Relaxed structures from a DFT study of the etch step *Ru + *OH + HBr(g) → *Ru-Br + H2O(g) (HBr turning OH into H2O; once the site has reacted with 1 HBr) on Ru(0001), with a quarter layer of O in hcp hollows (2×2)

They can include metastable forms and reference structures, such as a clean host or a free molecule. Learned potentials proposed many of the starting structures, and made any amorphous part.

A slab (BrHO4Ru64), relaxed in r2SCAN+rVV10 with the first 32 atoms held:
70
Lattice="10.788 0 0 -5.394 9.3427 0 0 0 22.5" pbc="T T F"
Ru 0 1.557 6
Ru 2.697 1.557 6
Ru 5.394 1.557 6
Ru 8.091 1.557 6
Ru -1.348 3.893 6
Ru 1.349 3.893 6
Ru 4.046 3.893 6
Ru 6.743 3.893 6
Ru -2.697 6.229 6
Ru 0 6.229 6
Ru 2.697 6.229 6
Ru 5.394 6.229 6
Ru -4.045 8.564 6
Ru -1.348 8.564 6
Ru 1.349 8.564 6
Ru 4.046 8.564 6
Ru 1.349 0.779 8.126
Ru 4.045 0.779 8.126
Ru 6.743 0.779 8.126
Ru 9.44 0.779 8.126
Ru 0 3.114 8.126
Ru 2.697 3.114 8.126
Ru 5.394 3.114 8.126
Ru 8.091 3.114 8.126
Ru -1.348 5.45 8.126
Ru 1.349 5.45 8.126
Ru 4.046 5.45 8.126
Ru 6.743 5.45 8.126
Ru -2.697 7.786 8.126
Ru 0 7.786 8.126
Ru 2.697 7.786 8.126
Ru 5.394 7.786 8.126
Ru 5.39 1.558 10.216
Ru -2.701 6.232 10.238
Ru 2.692 6.231 10.236
Ru 2.698 1.53 10.262
Ru 8.083 1.53 10.261
Ru -0.004 1.561 10.251
Ru -1.332 3.91 10.264
Ru 1.328 3.909 10.264
Ru 4.066 3.905 10.273
Ru 6.718 3.906 10.272
Ru -0.004 6.203 10.282
Ru 5.391 6.2 10.268
Ru -4.019 8.582 10.256
Ru -1.374 8.579 10.274
Ru 1.369 8.58 10.274
Ru 4.014 8.581 10.255
Ru 2.701 3.095 12.264
Ru 8.081 3.095 12.264
Ru -0.003 7.809 12.276
Ru 5.391 7.798 12.256
Ru 1.432 0.733 12.359
Ru 3.964 0.736 12.368
Ru 6.82 0.735 12.368
Ru 9.351 0.731 12.359
Ru -0.002 3.146 12.357
Ru 5.392 3.205 12.37
Ru -1.311 5.421 12.378
Ru 1.304 5.42 12.381
Ru 4.133 5.403 12.363
Ru 6.648 5.402 12.365
Ru -2.703 7.889 12.361
Ru 2.699 7.888 12.361
O 5.391 1.54 13.498
O -2.755 6.273 13.483
O 2.749 6.273 13.483
O -0.005 1.455 13.734
Br -0.001 4.726 14.538
H -0.008 1.536 14.694

A slab (BrHO4Ru64), relaxed in r2SCAN+rVV10 with the first 32 atoms held:
70
Lattice="10.788 0 0 -5.394 9.3427 0 0 0 22.5" pbc="T T F"
Ru 0 1.557 6
Ru 2.697 1.557 6
Ru 5.394 1.557 6
Ru 8.091 1.557 6
Ru -1.348 3.893 6
Ru 1.349 3.893 6
Ru 4.046 3.893 6
Ru 6.743 3.893 6
Ru -2.697 6.229 6
Ru 0 6.229 6
Ru 2.697 6.229 6
Ru 5.394 6.229 6
Ru -4.045 8.564 6
Ru -1.348 8.564 6
Ru 1.349 8.564 6
Ru 4.046 8.564 6
Ru 1.349 0.779 8.126
Ru 4.045 0.779 8.126
Ru 6.743 0.779 8.126
Ru 9.44 0.779 8.126
Ru 0 3.114 8.126
Ru 2.697 3.114 8.126
Ru 5.394 3.114 8.126
Ru 8.091 3.114 8.126
Ru -1.348 5.45 8.126
Ru 1.349 5.45 8.126
Ru 4.046 5.45 8.126
Ru 6.743 5.45 8.126
Ru -2.697 7.786 8.126
Ru 0 7.786 8.126
Ru 2.697 7.786 8.126
Ru 5.394 7.786 8.126
Ru -0.002 1.564 10.244
Ru 5.391 1.56 10.217
Ru -2.697 6.231 10.229
Ru 2.684 6.226 10.221
Ru -4.022 8.581 10.249
Ru 2.701 1.532 10.257
Ru 8.083 1.531 10.271
Ru -1.329 3.909 10.261
Ru 1.322 3.9 10.262
Ru 4.066 3.908 10.276
Ru 6.718 3.903 10.282
Ru -0.01 6.207 10.276
Ru 5.386 6.205 10.271
Ru -1.367 8.579 10.267
Ru 1.369 8.581 10.277
Ru 4.015 8.573 10.26
Ru 1.451 0.719 12.344
Ru 2.681 3.107 12.265
Ru 8.103 3.111 12.297
Ru -0.003 7.785 12.275
Ru 5.39 7.797 12.256
Ru -2.705 7.907 12.345
Ru 3.974 0.741 12.362
Ru 6.817 0.733 12.367
Ru 9.346 0.703 12.351
Ru 0.022 3.203 12.411
Ru 5.385 3.205 12.368
Ru -1.28 5.425 12.42
Ru 1.28 5.408 12.351
Ru 4.114 5.403 12.371
Ru 6.633 5.417 12.355
Ru 2.689 7.876 12.37
O 5.396 1.547 13.496
O 2.678 6.239 13.495
O -2.77 6.325 13.463
O 0.035 1.408 13.688
Br -1.619 3.793 14.536
H 0.013 1.5 14.648

A slab (BrHO4Ru64), relaxed in r2SCAN+rVV10 with the first 32 atoms held:
70
Lattice="10.788 0 0 -5.394 9.3427 0 0 0 22.5" pbc="T T F"
Ru 0 1.557 6
Ru 2.697 1.557 6
Ru 5.394 1.557 6
Ru 8.091 1.557 6
Ru -1.348 3.893 6
Ru 1.349 3.893 6
Ru 4.046 3.893 6
Ru 6.743 3.893 6
Ru -2.697 6.229 6
Ru 0 6.229 6
Ru 2.697 6.229 6
Ru 5.394 6.229 6
Ru -4.045 8.564 6
Ru -1.348 8.564 6
Ru 1.349 8.564 6
Ru 4.046 8.564 6
Ru 1.349 0.779 8.126
Ru 4.045 0.779 8.126
Ru 6.743 0.779 8.126
Ru 9.44 0.779 8.126
Ru 0 3.114 8.126
Ru 2.697 3.114 8.126
Ru 5.394 3.114 8.126
Ru 8.091 3.114 8.126
Ru -1.348 5.45 8.126
Ru 1.349 5.45 8.126
Ru 4.046 5.45 8.126
Ru 6.743 5.45 8.126
Ru -2.697 7.786 8.126
Ru 0 7.786 8.126
Ru 2.697 7.786 8.126
Ru 5.394 7.786 8.126
Ru -0.006 1.559 10.232
Ru 5.391 1.56 10.221
Ru -2.702 6.231 10.214
Ru 2.692 6.232 10.22
Ru 2.696 1.535 10.265
Ru 8.088 1.531 10.264
Ru -1.332 3.914 10.266
Ru 1.326 3.908 10.265
Ru 4.06 3.905 10.28
Ru 6.718 3.906 10.282
Ru -0.005 6.204 10.283
Ru 5.39 6.205 10.282
Ru -4.023 8.575 10.266
Ru -1.373 8.578 10.284
Ru 1.37 8.581 10.276
Ru 4.019 8.579 10.264
Ru 1.418 0.722 12.347
Ru 2.676 3.107 12.3
Ru 8.099 3.108 12.269
Ru -0.017 3.209 12.348
Ru 0 7.788 12.281
Ru 5.39 7.801 12.269
Ru 3.964 0.723 12.369
Ru 6.829 0.733 12.364
Ru 9.356 0.733 12.368
Ru 5.405 3.211 12.369
Ru -1.273 5.403 12.369
Ru 1.256 5.412 12.368
Ru 4.13 5.417 12.368
Ru 6.661 5.406 12.37
Ru -2.703 7.881 12.369
Ru 2.698 7.887 12.363
O 5.407 1.536 13.469
O -2.687 6.239 13.487
O 2.68 6.255 13.47
O 0.005 1.567 13.705
H 0.2 1.68 14.646
Br 2.663 3.088 14.769

A slab (Br2H2O4Ru64), relaxed in r2SCAN+rVV10 with the first 32 atoms held:
72
Lattice="10.788 0 0 -5.394 9.3427 0 0 0 22.5" pbc="T T F"
Ru 0 1.557 6
Ru 2.697 1.557 6
Ru 5.394 1.557 6
Ru 8.091 1.557 6
Ru -1.348 3.893 6
Ru 1.349 3.893 6
Ru 4.046 3.893 6
Ru 6.743 3.893 6
Ru -2.697 6.229 6
Ru 0 6.229 6
Ru 2.697 6.229 6
Ru 5.394 6.229 6
Ru -4.045 8.564 6
Ru -1.348 8.564 6
Ru 1.349 8.564 6
Ru 4.046 8.564 6
Ru 1.349 0.779 8.126
Ru 4.045 0.779 8.126
Ru 6.743 0.779 8.126
Ru 9.44 0.779 8.126
Ru 0 3.114 8.126
Ru 2.697 3.114 8.126
Ru 5.394 3.114 8.126
Ru 8.091 3.114 8.126
Ru -1.348 5.45 8.126
Ru 1.349 5.45 8.126
Ru 4.046 5.45 8.126
Ru 6.743 5.45 8.126
Ru -2.697 7.786 8.126
Ru 0 7.786 8.126
Ru 2.697 7.786 8.126
Ru 5.394 7.786 8.126
Ru 2.7 1.544 10.242
Ru 8.082 1.536 10.242
Ru 5.391 1.561 10.232
Ru -1.336 3.915 10.245
Ru -2.701 6.233 10.232
Ru 2.691 6.228 10.229
Ru 5.392 6.202 10.241
Ru -0.002 1.556 10.256
Ru 1.339 3.916 10.256
Ru 4.047 3.909 10.287
Ru 6.731 3.911 10.276
Ru 0.002 6.205 10.269
Ru -4.044 8.572 10.27
Ru -1.36 8.587 10.268
Ru 1.368 8.582 10.265
Ru 4.036 8.571 10.281
Ru 6.815 0.717 12.349
Ru 1.393 0.767 12.338
Ru 9.388 0.779 12.35
Ru 2.663 3.103 12.29
Ru 8.116 3.111 12.264
Ru -0.025 3.178 12.304
Ru 5.404 3.181 12.341
Ru -1.264 5.44 12.347
Ru 0.002 7.793 12.267
Ru 5.39 7.788 12.331
Ru -2.668 7.861 12.331
Ru 3.976 0.729 12.396
Ru 1.252 5.417 12.353
Ru 4.091 5.419 12.405
Ru 6.686 5.419 12.406
Ru 2.659 7.884 12.353
H 5.41 9.274 13.34
O 5.455 1.568 13.485
O -2.621 6.26 13.51
O 2.608 6.256 13.501
O 5.387 6.273 13.872
Br 9.341 2.455 14.411
Br 2.417 1.798 14.477
H 5.378 6.224 14.835

A slab (Br2O3Ru64), relaxed in r2SCAN+rVV10 with the first 32 atoms held:
69
Lattice="10.788 0 0 -5.394 9.3427 0 0 0 22.5" pbc="T T F"
Ru 0 1.557 6
Ru 2.697 1.557 6
Ru 5.394 1.557 6
Ru 8.091 1.557 6
Ru -1.348 3.893 6
Ru 1.349 3.893 6
Ru 4.046 3.893 6
Ru 6.743 3.893 6
Ru -2.697 6.229 6
Ru 0 6.229 6
Ru 2.697 6.229 6
Ru 5.394 6.229 6
Ru -4.045 8.564 6
Ru -1.348 8.564 6
Ru 1.349 8.564 6
Ru 4.046 8.564 6
Ru 1.349 0.779 8.126
Ru 4.045 0.779 8.126
Ru 6.743 0.779 8.126
Ru 9.44 0.779 8.126
Ru 0 3.114 8.126
Ru 2.697 3.114 8.126
Ru 5.394 3.114 8.126
Ru 8.091 3.114 8.126
Ru -1.348 5.45 8.126
Ru 1.349 5.45 8.126
Ru 4.046 5.45 8.126
Ru 6.743 5.45 8.126
Ru -2.697 7.786 8.126
Ru 0 7.786 8.126
Ru 2.697 7.786 8.126
Ru 5.394 7.786 8.126
Ru 2.708 1.544 10.249
Ru 5.384 1.554 10.217
Ru -1.344 3.905 10.249
Ru 1.337 3.91 10.244
Ru -2.689 6.232 10.234
Ru 2.687 6.231 10.228
Ru -4.029 8.566 10.248
Ru 4.022 8.567 10.249
Ru 8.082 1.541 10.26
Ru -0.006 1.563 10.253
Ru 4.062 3.903 10.29
Ru 6.723 3.898 10.282
Ru 0.01 6.206 10.281
Ru 5.392 6.21 10.286
Ru -1.368 8.571 10.281
Ru 1.367 8.579 10.28
Ru 3.998 0.745 12.342
Ru 1.376 0.751 12.288
Ru 9.376 0.776 12.29
Ru -0.021 3.142 12.314
Ru 2.661 3.098 12.29
Ru 8.119 3.089 12.276
Ru -1.289 5.409 12.337
Ru 0.002 7.785 12.282
Ru 5.39 7.825 12.287
Ru 6.819 0.735 12.37
Ru 5.396 3.201 12.377
Ru 1.273 5.413 12.413
Ru 4.136 5.411 12.368
Ru 6.667 5.389 12.368
Ru -2.686 7.869 12.397
Ru 2.698 7.898 12.353
O 5.399 1.558 13.507
O -2.685 6.172 13.491
O 2.752 6.292 13.483
Br 1.331 3.588 14.44
Br -4.442 8.787 14.457

A slab (Br2O3Ru64), relaxed in r2SCAN+rVV10 with the first 32 atoms held:
69
Lattice="10.788 0 0 -5.394 9.3427 0 0 0 22.5" pbc="T T F"
Ru 0 1.557 6
Ru 2.697 1.557 6
Ru 5.394 1.557 6
Ru 8.091 1.557 6
Ru -1.348 3.893 6
Ru 1.348 3.893 6
Ru 4.045 3.893 6
Ru 6.743 3.893 6
Ru -2.697 6.228 6
Ru 0 6.228 6
Ru 2.697 6.228 6
Ru 5.394 6.228 6
Ru -4.045 8.564 6
Ru -1.348 8.564 6
Ru 1.348 8.564 6
Ru 4.045 8.564 6
Ru 1.348 0.779 8.126
Ru 4.045 0.779 8.126
Ru 6.743 0.779 8.126
Ru 9.44 0.779 8.126
Ru 0 3.114 8.126
Ru 2.697 3.114 8.126
Ru 5.394 3.114 8.126
Ru 8.091 3.114 8.126
Ru -1.348 5.45 8.126
Ru 1.348 5.45 8.126
Ru 4.045 5.45 8.126
Ru 6.743 5.45 8.126
Ru -2.697 7.786 8.126
Ru 0 7.786 8.126
Ru 2.697 7.786 8.126
Ru 5.394 7.786 8.126
Ru 5.391 1.552 10.218
Ru 1.337 3.907 10.247
Ru -2.691 6.228 10.221
Ru 2.689 6.234 10.232
Ru 4.02 8.572 10.249
Ru 2.712 1.543 10.263
Ru 8.075 1.547 10.26
Ru -0.009 1.563 10.252
Ru -1.346 3.905 10.252
Ru 4.058 3.902 10.295
Ru 6.725 3.905 10.289
Ru 0.006 6.209 10.277
Ru 5.395 6.206 10.281
Ru -4.022 8.564 10.253
Ru -1.369 8.582 10.278
Ru 1.369 8.586 10.274
Ru 1.375 0.739 12.3
Ru 9.407 0.764 12.323
Ru 2.659 3.099 12.3
Ru 8.119 3.098 12.278
Ru -0.018 3.154 12.304
Ru -1.305 5.424 12.339
Ru 0.003 7.789 12.277
Ru 5.392 7.82 12.272
Ru 2.681 7.884 12.348
Ru 3.977 0.723 12.363
Ru 6.813 0.731 12.366
Ru 5.396 3.202 12.377
Ru 1.27 5.411 12.407
Ru 4.137 5.411 12.369
Ru 6.667 5.398 12.381
Ru -2.669 7.859 12.356
O 5.392 1.558 13.497
O -2.699 6.228 13.509
O 2.745 6.286 13.481
Br 1.319 3.617 14.446
Br 5.393 9.297 14.392

A slab (Br2O3Ru64), relaxed in r2SCAN+rVV10 with the first 32 atoms held:
69
Lattice="10.788 0 0 -5.394 9.3427 0 0 0 22.5" pbc="T T F"
Ru 0 1.56 6
Ru 2.7 1.56 6
Ru 5.39 1.56 6
Ru 8.09 1.56 6
Ru -1.35 3.89 6
Ru 1.35 3.89 6
Ru 4.05 3.89 6
Ru 6.74 3.89 6
Ru -2.7 6.23 6
Ru 0 6.23 6
Ru 2.7 6.23 6
Ru 5.39 6.23 6
Ru -4.05 8.56 6
Ru -1.35 8.56 6
Ru 1.35 8.56 6
Ru 4.05 8.56 6
Ru 1.35 0.78 8.13
Ru 4.05 0.78 8.13
Ru 6.74 0.78 8.13
Ru 9.44 0.78 8.13
Ru 0 3.11 8.13
Ru 2.7 3.11 8.13
Ru 5.39 3.11 8.13
Ru 8.09 3.11 8.13
Ru -1.35 5.45 8.13
Ru 1.35 5.45 8.13
Ru 4.05 5.45 8.13
Ru 6.74 5.45 8.13
Ru -2.7 7.79 8.13
Ru 0 7.79 8.13
Ru 2.7 7.79 8.13
Ru 5.39 7.79 8.13
Ru 5.389 1.555 10.238
Ru -2.694 6.235 10.22
Ru 2.69 6.241 10.222
Ru 2.701 1.536 10.253
Ru 8.082 1.543 10.251
Ru -0.004 1.553 10.256
Ru -1.346 3.918 10.265
Ru 1.335 3.919 10.255
Ru 4.063 3.909 10.284
Ru 6.724 3.904 10.297
Ru -0.008 6.204 10.28
Ru 5.389 6.212 10.292
Ru -4.033 8.56 10.264
Ru -1.378 8.576 10.278
Ru 1.36 8.584 10.28
Ru 4.033 8.567 10.257
Ru 9.411 0.748 12.309
Ru 1.375 0.764 12.327
Ru 2.664 3.104 12.275
Ru 8.119 3.096 12.303
Ru 0.019 3.163 12.304
Ru -0.006 7.79 12.28
Ru 2.695 7.843 12.343
Ru 5.39 7.824 12.283
Ru 3.965 0.72 12.353
Ru 6.811 0.735 12.411
Ru 5.38 3.22 12.374
Ru -1.27 5.423 12.365
Ru 1.268 5.441 12.36
Ru 4.125 5.416 12.382
Ru 6.662 5.414 12.38
Ru -2.693 7.875 12.368
O 5.317 1.576 13.483
O -2.7 6.232 13.502
O 2.693 6.233 13.513
Br 8.34 1.68 14.449
Br 1.387 2.36 14.395

A slab (Br2O3Ru64), relaxed in r2SCAN+rVV10 with the first 32 atoms held:
69
Lattice="10.788 0 0 -5.394 9.3427 0 0 0 22.5" pbc="T T F"
Ru 0 1.56 6
Ru 2.7 1.56 6
Ru 5.39 1.56 6
Ru 8.09 1.56 6
Ru -1.35 3.89 6
Ru 1.35 3.89 6
Ru 4.05 3.89 6
Ru 6.74 3.89 6
Ru -2.7 6.23 6
Ru 0 6.23 6
Ru 2.7 6.23 6
Ru 5.39 6.23 6
Ru -4.05 8.56 6
Ru -1.35 8.56 6
Ru 1.35 8.56 6
Ru 4.05 8.56 6
Ru 1.35 0.78 8.13
Ru 4.05 0.78 8.13
Ru 6.74 0.78 8.13
Ru 9.44 0.78 8.13
Ru 0 3.11 8.13
Ru 2.7 3.11 8.13
Ru 5.39 3.11 8.13
Ru 8.09 3.11 8.13
Ru -1.35 5.45 8.13
Ru 1.35 5.45 8.13
Ru 4.05 5.45 8.13
Ru 6.74 5.45 8.13
Ru -2.7 7.79 8.13
Ru 0 7.79 8.13
Ru 2.7 7.79 8.13
Ru 5.39 7.79 8.13
Ru 5.386 1.558 10.245
Ru -2.692 6.236 10.218
Ru 2.69 6.23 10.239
Ru 2.703 1.53 10.256
Ru 8.083 1.549 10.261
Ru 0 1.561 10.255
Ru -1.347 3.913 10.259
Ru 1.326 3.916 10.254
Ru 4.067 3.908 10.282
Ru 6.724 3.902 10.289
Ru -0.005 6.202 10.277
Ru 5.39 6.214 10.29
Ru -4.031 8.562 10.262
Ru -1.375 8.579 10.279
Ru 1.367 8.578 10.289
Ru 4.033 8.566 10.262
Ru 1.371 0.76 12.324
Ru 9.422 0.773 12.292
Ru -0.009 3.149 12.323
Ru 2.663 3.1 12.275
Ru 8.12 3.121 12.282
Ru -0.021 7.776 12.279
Ru 5.412 7.814 12.284
Ru 3.979 0.721 12.361
Ru 6.789 0.762 12.378
Ru 5.393 3.219 12.378
Ru -1.269 5.414 12.365
Ru 1.262 5.425 12.359
Ru 4.131 5.403 12.376
Ru 6.665 5.41 12.377
Ru 2.703 7.841 12.38
Ru -2.691 7.878 12.366
O 5.341 1.594 13.499
O -2.696 6.232 13.5
O 2.696 6.168 13.499
Br 1.35 2.34 14.393
Br 8.244 0.089 14.468

A slab (Br2H2O4Ru64), relaxed in r2SCAN+rVV10 with the first 32 atoms held:
72
Lattice="10.788 0 0 -5.394 9.3427 0 0 0 22.5" pbc="T T F"
Ru 0 1.557 6
Ru 2.697 1.557 6
Ru 5.394 1.557 6
Ru 8.091 1.557 6
Ru -1.348 3.893 6
Ru 1.349 3.893 6
Ru 4.046 3.893 6
Ru 6.743 3.893 6
Ru -2.697 6.229 6
Ru 0 6.229 6
Ru 2.697 6.229 6
Ru 5.394 6.229 6
Ru -4.045 8.564 6
Ru -1.348 8.564 6
Ru 1.349 8.564 6
Ru 4.046 8.564 6
Ru 1.349 0.779 8.126
Ru 4.045 0.779 8.126
Ru 6.743 0.779 8.126
Ru 9.44 0.779 8.126
Ru 0 3.114 8.126
Ru 2.697 3.114 8.126
Ru 5.394 3.114 8.126
Ru 8.091 3.114 8.126
Ru -1.348 5.45 8.126
Ru 1.349 5.45 8.126
Ru 4.046 5.45 8.126
Ru 6.743 5.45 8.126
Ru -2.697 7.786 8.126
Ru 0 7.786 8.126
Ru 2.697 7.786 8.126
Ru 5.394 7.786 8.126
Ru 0.001 1.554 10.239
Ru 5.389 1.55 10.235
Ru -2.703 6.231 10.229
Ru 2.692 6.233 10.21
Ru 2.711 1.539 10.27
Ru 8.08 1.533 10.254
Ru -1.336 3.901 10.259
Ru 1.333 3.906 10.255
Ru 4.051 3.904 10.282
Ru 6.725 3.903 10.272
Ru -0.002 6.208 10.282
Ru 5.387 6.201 10.281
Ru -4.02 8.568 10.253
Ru -1.376 8.577 10.293
Ru 1.371 8.579 10.288
Ru 4.011 8.574 10.252
Ru 5.38 7.788 12.244
Ru 1.295 0.761 12.287
Ru 2.653 3.112 12.316
Ru 8.125 3.094 12.27
Ru -0.021 3.174 12.284
Ru 0.011 7.78 12.29
Ru 4 0.735 12.393
Ru 6.851 0.723 12.361
Ru 9.452 0.748 12.354
Ru 5.405 3.213 12.351
Ru -1.269 5.392 12.354
Ru 1.267 5.416 12.353
Ru 4.12 5.404 12.368
Ru 6.655 5.38 12.367
Ru -2.704 7.825 12.405
Ru 2.691 7.86 12.374
O 5.475 1.614 13.474
O -2.708 6.12 13.493
O 2.686 6.223 13.515
O 0.015 0.661 13.996
H 5.421 9.205 14.543
Br -1.984 8.919 14.664
Br 2.518 3.094 14.93
H 2.792 1.648 15.068

A slab (Br2H2O4Ru64), relaxed in r2SCAN+rVV10 with the first 32 atoms held:
72
Lattice="10.788 0 0 -5.394 9.3427 0 0 0 22.5" pbc="T T F"
Ru 0 1.557 6
Ru 2.697 1.557 6
Ru 5.394 1.557 6
Ru 8.091 1.557 6
Ru -1.348 3.893 6
Ru 1.349 3.893 6
Ru 4.046 3.893 6
Ru 6.743 3.893 6
Ru -2.697 6.229 6
Ru 0 6.229 6
Ru 2.697 6.229 6
Ru 5.394 6.229 6
Ru -4.045 8.564 6
Ru -1.348 8.564 6
Ru 1.349 8.564 6
Ru 4.046 8.564 6
Ru 1.349 0.779 8.126
Ru 4.045 0.779 8.126
Ru 6.743 0.779 8.126
Ru 9.44 0.779 8.126
Ru 0 3.114 8.126
Ru 2.697 3.114 8.126
Ru 5.394 3.114 8.126
Ru 8.091 3.114 8.126
Ru -1.348 5.45 8.126
Ru 1.349 5.45 8.126
Ru 4.046 5.45 8.126
Ru 6.743 5.45 8.126
Ru -2.697 7.786 8.126
Ru 0 7.786 8.126
Ru 2.697 7.786 8.126
Ru 5.394 7.786 8.126
Ru -0.005 1.565 10.243
Ru 5.392 1.561 10.217
Ru -2.698 6.23 10.224
Ru 2.685 6.227 10.227
Ru -4.024 8.572 10.243
Ru 4.019 8.578 10.248
Ru 2.701 1.54 10.251
Ru 8.084 1.534 10.278
Ru -1.332 3.912 10.264
Ru 1.327 3.9 10.263
Ru 4.061 3.904 10.278
Ru 6.721 3.898 10.293
Ru -0.013 6.214 10.272
Ru 5.386 6.206 10.271
Ru -1.366 8.578 10.265
Ru 1.368 8.581 10.26
Ru 1.444 0.71 12.312
Ru 2.677 3.108 12.299
Ru 1.277 5.429 12.339
Ru 0.005 7.795 12.27
Ru 5.384 7.804 12.251
Ru -2.709 7.907 12.336
Ru 2.693 7.878 12.349
Ru 3.969 0.731 12.353
Ru 6.781 0.717 12.386
Ru 9.377 0.692 12.388
Ru 8.104 3.137 12.35
Ru 0.004 3.203 12.387
Ru 5.394 3.207 12.37
Ru -1.289 5.437 12.408
Ru 4.125 5.418 12.365
Ru 6.633 5.415 12.353
H 8.066 1.573 13.369
O 5.35 1.542 13.495
O -2.783 6.335 13.46
O 2.681 6.26 13.473
O 0.102 1.429 13.683
Br -1.446 3.936 14.526
H 0.284 1.609 14.618
Br 2.648 3.142 14.77

A slab (Br2H2O4Ru64), relaxed in r2SCAN+rVV10 with the first 32 atoms held:
72
Lattice="10.788 0 0 -5.394 9.3427 0 0 0 22.5" pbc="T T F"
Ru 0 1.557 6
Ru 2.697 1.557 6
Ru 5.394 1.557 6
Ru 8.091 1.557 6
Ru -1.348 3.893 6
Ru 1.349 3.893 6
Ru 4.046 3.893 6
Ru 6.743 3.893 6
Ru -2.697 6.229 6
Ru 0 6.229 6
Ru 2.697 6.229 6
Ru 5.394 6.229 6
Ru -4.045 8.564 6
Ru -1.348 8.564 6
Ru 1.349 8.564 6
Ru 4.046 8.564 6
Ru 1.349 0.779 8.126
Ru 4.045 0.779 8.126
Ru 6.743 0.779 8.126
Ru 9.44 0.779 8.126
Ru 0 3.114 8.126
Ru 2.697 3.114 8.126
Ru 5.394 3.114 8.126
Ru 8.091 3.114 8.126
Ru -1.348 5.45 8.126
Ru 1.349 5.45 8.126
Ru 4.046 5.45 8.126
Ru 6.743 5.45 8.126
Ru -2.697 7.786 8.126
Ru 0 7.786 8.126
Ru 2.697 7.786 8.126
Ru 5.394 7.786 8.126
Ru 5.388 1.556 10.213
Ru -2.699 6.234 10.213
Ru 2.693 6.23 10.214
Ru 2.701 1.541 10.268
Ru 8.087 1.54 10.263
Ru 0.001 1.557 10.254
Ru -1.335 3.905 10.263
Ru 1.336 3.903 10.251
Ru 4.054 3.898 10.292
Ru 6.73 3.9 10.287
Ru 0 6.206 10.28
Ru 5.393 6.218 10.292
Ru -4.03 8.569 10.268
Ru -1.369 8.576 10.284
Ru 1.368 8.575 10.28
Ru 4.031 8.57 10.251
Ru 1.354 0.776 12.339
Ru 9.387 0.785 12.295
Ru 2.674 3.114 12.31
Ru 8.137 3.088 12.284
Ru -0.032 3.157 12.295
Ru 1.245 5.403 12.347
Ru 0 7.786 12.284
Ru 5.382 7.806 12.311
Ru 2.686 7.899 12.347
Ru 3.981 0.719 12.354
Ru 6.823 0.73 12.355
Ru 5.41 3.201 12.374
Ru -1.267 5.405 12.355
Ru 4.127 5.403 12.378
Ru 6.676 5.393 12.372
Ru -2.678 7.871 12.355
O 2.644 6.26 13.439
O 5.415 1.534 13.478
O -2.668 6.222 13.479
O 1.088 0.933 14.477
Br 2.991 3.359 14.768
Br 5.322 7.428 14.773
H 0.966 0.063 14.911
H 1.787 1.461 14.914

A slab (BrHO4Ru64), relaxed in r2SCAN+rVV10 with the first 32 atoms held:
70
Lattice="10.788 0 0 -5.394 9.3427 0 0 0 22.5" pbc="T T F"
Ru 0 1.557 6
Ru 2.697 1.557 6
Ru 5.394 1.557 6
Ru 8.091 1.557 6
Ru -1.348 3.893 6
Ru 1.349 3.893 6
Ru 4.046 3.893 6
Ru 6.743 3.893 6
Ru -2.697 6.229 6
Ru 0 6.229 6
Ru 2.697 6.229 6
Ru 5.394 6.229 6
Ru -4.045 8.564 6
Ru -1.348 8.564 6
Ru 1.349 8.564 6
Ru 4.046 8.564 6
Ru 1.349 0.779 8.126
Ru 4.045 0.779 8.126
Ru 6.743 0.779 8.126
Ru 9.44 0.779 8.126
Ru 0 3.114 8.126
Ru 2.697 3.114 8.126
Ru 5.394 3.114 8.126
Ru 8.091 3.114 8.126
Ru -1.348 5.45 8.126
Ru 1.349 5.45 8.126
Ru 4.046 5.45 8.126
Ru 6.743 5.45 8.126
Ru -2.697 7.786 8.126
Ru 0 7.786 8.126
Ru 2.697 7.786 8.126
Ru 5.394 7.786 8.126
Ru -0.01 1.563 10.243
Ru 5.392 1.551 10.219
Ru -2.693 6.229 10.219
Ru 2.691 6.23 10.226
Ru -4.021 8.562 10.249
Ru 4.018 8.569 10.242
Ru 2.711 1.542 10.267
Ru 8.078 1.548 10.269
Ru -1.349 3.905 10.259
Ru 1.335 3.902 10.253
Ru 4.061 3.904 10.292
Ru 6.725 3.903 10.29
Ru -0.001 6.203 10.273
Ru 5.393 6.207 10.293
Ru -1.37 8.582 10.278
Ru 1.371 8.588 10.277
Ru 1.363 0.723 12.3
Ru 9.425 0.745 12.331
Ru 2.654 3.099 12.297
Ru 8.122 3.095 12.285
Ru -0.001 3.159 12.32
Ru 0.001 7.791 12.276
Ru 5.389 7.841 12.274
Ru 3.971 0.718 12.362
Ru 6.83 0.726 12.372
Ru 5.398 3.199 12.378
Ru -1.282 5.416 12.351
Ru 1.266 5.424 12.365
Ru 4.132 5.406 12.379
Ru 6.668 5.399 12.381
Ru -2.668 7.847 12.358
Ru 2.677 7.864 12.352
O 5.397 1.546 13.489
O -2.692 6.216 13.509
O 2.707 6.244 13.488
O 5.378 9.334 13.851
Br 1.355 3.185 14.507
H -0.003 0.04 14.812
